Crystal record: LiAgHgBr4 (I-4)

This crystal was built from Li2HgBr4 (I-42m; itself a constructed crystal) by rearranging the Li and Hg atoms into a pattern of space group I-4, then replacing 50% of the Li by Ag in an ordered pattern.

How was it computed?
HSE06: hybrid DFT (our DFT code), gave the structure
r2SCAN: meta-GGA DFT (our DFT code), relaxed for itself
r2SCAN+SOC: meta-GGA DFT (our DFT code), relaxed for itself

Computing times, on virtual CPUs of a shared AMD EPYC server
Method | k-points | One run
HSE06 (our DFT code) | 7×7×7 | 93 s on 8 CPUs
r2SCAN (our DFT code) | 7×7×7 | 89 s on 1 CPU
r2SCAN+SOC (our DFT code) | 7×7×7 | 99 s on 2 CPUs
SCAN+rVV10 (VASP) | 7×7×7 | not given
PBEsol0 (our DFT code) | 3×3×3 | 53 s on 1 CPU
One run is the wall time to compute the 7-atom cell from scratch, at fixed geometry with those k-points, plus any analysis of its bands, orbitals and charges, which differs between methods. Semilocal runs correct the energies, forces and stresses of PBEsol0 (our DFT code) for a coarse k-mesh, and a single run's time leaves them out.

The formation energy's elemental references include the Br2 molecule.

Where are the atoms?
The crystal is tetragonal (I-4). Its primitive cell in POSCAR format:
LiAgHgBr4
1.0
-3.0809 -3.0809 5.9083
3.0809 3.0809 5.9083
-3.0809 3.0809 -5.9083
Ag Hg Br Li
1 1 4 1
Direct
0.75 0.25 0.5
0.25 0.75 0.5
0.1326 0.1223 0.4888
0.8777 0.3665 0.0104
0.6335 0.6438 0.5112
0.3562 0.8674 0.9896
0 0 0

What does the calculation predict?
Band gap (eV): HSE06 gives 3.02, r2SCAN gives 2.09, r2SCAN+SOC gives 2.03
Formation energy (eV/atom): HSE06 gives −0.920, r2SCAN gives −0.948, r2SCAN+SOC gives −0.950
Volume per atom (Å³): HSE06 gives 32.05, r2SCAN gives 30.67, r2SCAN+SOC gives 30.57
Bulk modulus (GPa): HSE06 gives 11, r2SCAN gives 14
Harmonic-mean electron mass (m_e): r2SCAN gives 0.365, r2SCAN+SOC gives 0.361

In HSE06 the gap is direct. LDA in the program GPAW disagrees on the volume per atom, giving 27.21 Å³.

What is known of its stability?
At 0 K, PBEsol in our DFT code finds no imaginary vibration at the zone centre.